Relaxed surfaces of ZrZnGe (Pnma)

Miller indices refer to the conventional cell with roughly a = 6.6 Å, b = 3.9 Å, c = 7.8 Å. A slab's termination, or an adsorbate's site, needn't be the most stable one. Unless it was free, the lattice is the bulk crystal's, which may come from another functional.

A (101) slab (12 Ge, 12 Zn and 12 Zr atoms), relaxed in r2SCAN:
36
Lattice="3.934 0 0 0 10.2927 0 0 0 29.2457" pbc="T T F"
Zn 0.983 2.426 7.574
Ge 2.95 7.495 7.733
Zn 0.983 6.123 8.06
Ge 2.95 1.133 8.467
Zr 2.95 4.096 8.658
Zr 0.983 9.238 8.663
Ge 0.983 4.924 10.409
Zr 0.983 2.009 10.51
Zr 2.95 7.056 10.477
Zn 2.95 10.082 10.654
Ge 0.983 8.753 11.509
Zn 2.95 3.906 11.615
Ge 2.95 1.58 12.59
Zn 0.983 6.382 12.596
Zn 0.983 0.241 13.363
Zr 2.95 8.258 13.654
Zr 0.983 3.208 13.82
Ge 2.95 5.372 13.761
Zr 2.95 1.015 15.426
Ge 0.983 9.145 15.485
Zr 0.983 6.258 15.592
Zn 2.95 3.982 15.883
Zn 2.95 8.134 16.65
Ge 0.983 2.644 16.655
Zn 0.983 0.318 17.631
Ge 2.95 5.764 17.737
Zn 0.983 4.435 18.591
Zr 2.95 2.215 18.735
Zr 0.983 7.46 18.768
Ge 2.95 9.592 18.837
Zr 0.983 0.128 20.588
Zr 2.95 5.278 20.583
Ge 0.983 3.091 20.778
Zn 2.95 8.393 21.186
Ge 0.983 7.022 21.513
Zn 2.95 1.798 21.671

A (001) slab (8 Ge, 8 Zn and 8 Zr atoms), relaxed in r2SCAN:
24
Lattice="3.934 0 0 0 6.5933 0 0 0 29.5038" pbc="T T F"
Zn 2.95 2.173 7.42
Ge 2.95 4.78 7.763
Zr 0.983 0.102 8.251
Zr 0.983 3.407 9.331
Ge 2.95 1.46 9.91
Zn 2.95 5.464 10.144
Zn 0.983 1.161 11.424
Ge 0.983 5.163 11.653
Zr 2.95 3.222 12.202
Zr 2.95 6.518 13.356
Ge 0.983 1.877 13.875
Zn 0.983 4.463 14.102
Zn 2.95 2.13 15.402
Ge 2.95 4.716 15.629
Zr 0.983 0.075 16.147
Zr 0.983 3.372 17.302
Ge 2.95 1.431 17.85
Zn 2.95 5.432 18.08
Zn 0.983 1.129 19.359
Ge 0.983 5.133 19.594
Zr 2.95 3.186 20.173
Zr 2.95 6.491 21.253
Ge 0.983 1.813 21.741
Zn 0.983 4.42 22.083

A (210) slab (20 Ge, 20 Zn and 20 Zr atoms), relaxed in r2SCAN:
60
Lattice="7.9037 0 0 0 10.2653 0 0 0 26.7255" pbc="T T F"
Ge 6.93 2.599 7.441
Ge 4.926 7.732 7.441
Zr 5.436 5.032 7.924
Zr 6.419 10.165 7.924
Zn 4.396 1.977 8.061
Zn 7.459 7.11 8.061
Zn 0.476 4.531 8.273
Zn 3.476 9.664 8.273
Ge 2.957 3.926 8.758
Ge 0.995 9.059 8.758
Zr 1.272 1.599 8.887
Zr 2.68 6.731 8.887
Ge 4.9 0.444 10.138
Ge 6.956 5.576 10.138
Zr 6.506 2.808 10.292
Zr 5.35 7.94 10.292
Zn 4.465 5.048 10.587
Zn 7.39 10.181 10.587
Zn 3.334 2.238 10.965
Zn 0.617 7.371 10.965
Zr 1.359 4.481 11.355
Zr 2.593 9.614 11.355
Ge 0.92 1.713 11.622
Ge 3.032 6.846 11.622
Ge 4.82 3.475 12.568
Ge 7.036 8.607 12.568
Zr 5.327 0.719 12.859
Zr 6.529 5.851 12.859
Zn 7.253 2.992 13.116
Zn 4.602 8.125 13.116
Zn 0.65 0.023 13.61
Zn 3.302 5.156 13.61
Zr 2.577 2.297 13.866
Zr 1.375 7.429 13.866
Ge 0.868 4.673 14.158
Ge 3.084 9.806 14.158
Ge 6.984 1.302 15.104
Ge 4.872 6.435 15.104
Zr 5.311 3.667 15.371
Zr 6.545 8.799 15.371
Zn 4.569 0.777 15.76
Zn 7.286 5.91 15.76
Zn 0.514 3.1 16.138
Zn 3.438 8.232 16.138
Zr 1.398 0.207 16.433
Zr 2.554 5.34 16.433
Ge 3.004 2.572 16.588
Ge 0.948 7.704 16.588
Zr 6.632 1.417 17.838
Zr 5.224 6.549 17.838
Ge 6.908 4.222 17.967
Ge 4.947 9.355 17.967
Zn 4.427 3.616 18.453
Zn 7.428 8.749 18.453
Zn 3.508 1.038 18.664
Zn 0.444 6.171 18.664
Zr 1.484 3.116 18.801
Zr 2.468 8.248 18.801
Ge 0.974 0.416 19.284
Ge 2.978 5.549 19.284

A (013) slab (20 Ge, 20 Zn and 20 Zr atoms), relaxed in r2SCAN:
60
Lattice="6.5933 0 0 0 14.204 0 0 0 24.7523" pbc="T T F"
Zr 0.098 1.157 7.829
Ge 1.454 3.632 7.798
Zn 5.384 3.734 7.802
Zn 1.151 6.187 7.786
Zr 3.199 8.259 7.829
Ge 1.843 10.734 7.798
Zn 4.506 10.836 7.802
Zn 2.146 13.289 7.786
Ge 5.171 6.327 8.051
Ge 4.718 13.429 8.051
Zr 3.334 1.631 8.536
Zr 6.556 8.733 8.536
Zr 3.228 4.89 9.574
Zr 0.069 11.992 9.574
Ge 1.433 0.3 10.072
Zn 1.15 2.818 10.149
Ge 1.863 7.402 10.072
Zn 2.146 9.92 10.149
Zn 5.372 0.408 10.247
Zn 4.518 7.51 10.247
Ge 5.169 2.925 10.29
Ge 4.721 10.027 10.29
Zr 6.516 5.507 10.639
Zr 3.374 12.609 10.639
Zr 3.213 1.597 11.941
Zr 0.084 8.699 11.941
Ge 1.869 4.167 12.143
Ge 1.427 11.269 12.143
Zn 4.45 4.297 12.32
Zn 5.44 11.399 12.32
Zn 2.144 6.639 12.432
Zn 1.153 13.741 12.432
Ge 4.724 6.769 12.609
Ge 5.166 13.871 12.609
Zr 6.51 2.236 12.811
Zr 3.38 9.338 12.811
Zr 0.078 5.428 14.113
Zr 3.219 12.53 14.113
Ge 1.872 0.908 14.462
Zn 2.075 3.426 14.505
Ge 1.424 8.01 14.462
Zn 1.221 10.528 14.505
Zn 4.447 1.016 14.603
Zn 5.443 8.118 14.603
Ge 4.73 3.533 14.68
Ge 5.16 10.635 14.68
Zr 3.366 6.045 15.178
Zr 6.524 13.147 15.178
Zr 0.038 2.202 16.217
Zr 3.259 9.304 16.217
Ge 1.422 4.608 16.701
Ge 1.875 11.71 16.701
Zr 3.395 2.676 16.924
Zr 6.495 9.778 16.924
Zn 2.088 0.099 16.95
Ge 4.75 0.201 16.954
Zn 5.443 4.748 16.966
Zn 1.209 7.201 16.95
Ge 5.14 7.303 16.954
Zn 4.447 11.85 16.966

A (112) slab (20 Ge, 20 Zn and 20 Zr atoms), relaxed in r2SCAN:
60
Lattice="7.6777 0 0 -3.6463 10.3981 0 0 0 26.6103" pbc="T T F"
Ge 2.314 5.028 7.522
Ge -0.749 7.754 7.589
Zn 0.704 9.735 7.647
Zn 1.362 2.627 7.707
Zr 4.392 6.792 8.048
Zr 6.377 1.624 8.134
Zn 4.623 3.927 8.066
Ge 3.037 9.218 8.305
Zr -0.394 4.891 8.472
Ge 3.635 1.621 8.597
Zn 1.557 7.152 8.64
Zr -2.083 10.116 8.601
Ge 0.294 2.728 10.138
Zn -1.319 7.674 10.061
Ge 5.119 5.465 10.269
Zr 2.428 4.731 10.397
Zn 7.121 0.346 10.491
Zr 0.738 9.866 10.537
Zn 2.535 1.751 10.893
Zr 5.269 2.692 10.956
Zr 3.583 7.867 11.02
Ge 0.903 7.032 11.155
Zn -0.327 4.854 11.43
Ge -1.931 9.79 11.361
Zn 4.356 5.516 12.641
Ge 5.959 0.582 12.699
Ge 3.108 3.341 12.795
Zr 0.43 2.534 13.032
Zr -1.254 7.676 13.086
Zn 1.516 8.62 13.072
Zr 3.27 0.527 13.524
Zn -3.147 9.981 13.538
Zr 1.585 5.669 13.579
Ge -1.092 4.861 13.816
Ge 3.735 7.621 13.911
Zn 5.337 2.687 13.97
Zn 2.343 3.349 15.181
Ge 0.3 8.811 15.249
Ge 1.113 1.171 15.455
Zr 6.11 0.336 15.59
Zr 4.425 5.511 15.654
Zn -0.52 6.452 15.717
Zn 2.573 7.857 16.119
Zr -2.369 8.735 16.074
Zr -0.412 3.472 16.213
Ge 4.574 2.738 16.342
Zn 3.334 0.529 16.549
Ge 1.722 5.475 16.472
Zn 0.458 1.051 17.97
Ge -1.619 6.582 18.013
Zr 0.453 8.485 18.009
Zr 2.409 3.311 18.138
Ge 3.01 9.383 18.305
Zn 5.07 4.276 18.544
Zr 3.316 6.579 18.476
Zr 5.301 1.411 18.563
Zn 0.654 5.576 18.904
Ge 2.765 0.449 19.021
Zn -2.335 8.866 18.964
Ge -0.298 3.175 19.088

A (102) slab (16 Ge, 16 Zn and 16 Zr atoms), relaxed in r2SCAN:
48
Lattice="3.934 0 0 0 15.3738 0 0 0 28.9867" pbc="T T F"
Ge 2.95 15.177 7.659
Ge 2.95 11.295 7.939
Zr 0.983 13.272 8.238
Zn 0.983 10.113 8.711
Zr 0.983 1.348 8.918
Zn 2.95 3.589 9.152
Zn 0.983 6.367 9.362
Zr 2.95 8.375 9.913
Zn 2.95 14.724 10.056
Zr 2.95 11.719 10.675
Ge 2.95 5.624 10.776
Ge 2.95 1.75 10.997
Ge 0.983 13.651 11.121
Ge 0.983 9.716 11.312
Zr 0.983 3.65 11.587
Zn 0.983 0.658 12.171
Zr 0.983 7.033 12.368
Zn 2.95 9.172 12.796
Zn 0.983 11.813 12.9
Zn 2.95 5.006 13.275
Zr 2.95 13.96 13.261
Zr 2.95 2.072 13.891
Ge 2.95 11.263 14.336
Ge 0.983 4.014 14.469
Ge 2.95 7.296 14.517
Ge 0.983 0.048 14.651
Zr 0.983 9.239 15.096
Zn 0.983 6.305 15.712
Zr 0.983 12.724 15.726
Zn 2.95 14.871 16.087
Zn 0.983 2.138 16.191
Zr 2.95 4.278 16.619
Zn 2.95 10.652 16.815
Zr 2.95 7.661 17.4
Ge 2.95 1.594 17.674
Ge 2.95 13.033 17.866
Ge 0.983 9.561 17.99
Ge 0.983 5.686 18.211
Zr 0.983 14.966 18.312
Zn 0.983 11.961 18.931
Zr 0.983 2.936 19.074
Zn 2.95 4.944 19.625
Zn 0.983 7.722 19.835
Zr 2.95 9.963 20.068
Zn 2.95 1.197 20.275
Zr 2.95 13.413 20.748
Ge 0.983 0.016 21.048
Ge 0.983 11.507 21.327

A (012) slab (16 Ge, 16 Zn and 16 Zr atoms), relaxed in r2SCAN:
48
Lattice="6.5933 0 0 0 11.1523 0 0 0 25.9957" pbc="T T F"
Ge 1.381 0.24 7.694
Zn 5.413 0.281 7.672
Zr 0.121 8.866 8.012
Zn 2.165 6.803 8.351
Ge 4.724 7.009 8.596
Zr 3.326 9.47 8.63
Ge 1.872 4.293 8.813
Zn 4.508 4.359 8.786
Zr 3.183 1.738 9.161
Zr 6.573 2.435 9.837
Zn 1.131 10.855 10.08
Ge 5.146 11.054 10.174
Zr 0.089 5.852 10.327
Ge 1.447 8.398 10.378
Zn 5.389 8.565 10.534
Zn 2.168 3.951 11.269
Zr 3.384 6.685 11.293
Ge 4.743 4.11 11.392
Ge 1.872 1.487 11.694
Zn 4.471 1.67 11.839
Zr 3.207 10.057 11.997
Zn 1.138 8.144 12.85
Zr 6.508 10.884 12.763
Ge 1.427 5.656 12.994
Ge 5.166 8.322 13.001
Zn 5.456 5.834 13.146
Zr 0.085 3.094 13.233
Zr 3.387 3.921 13.999
Zn 2.122 1.156 14.157
Ge 4.721 1.339 14.301
Ge 1.85 9.868 14.603
Zr 3.209 7.293 14.702
Zn 4.425 10.027 14.726
Zn 1.204 5.413 15.462
Ge 5.146 5.58 15.618
Zr 6.505 8.126 15.669
Ge 1.447 2.925 15.821
Zn 5.463 3.124 15.916
Zr 0.021 0.391 16.159
Zr 3.41 1.088 16.835
Zn 2.085 9.619 17.21
Ge 4.722 9.685 17.183
Zr 3.268 4.509 17.366
Ge 1.869 6.969 17.4
Zn 4.428 7.175 17.645
Zr 6.472 5.112 17.984
Zn 1.18 2.545 18.324
Ge 5.213 2.586 18.302
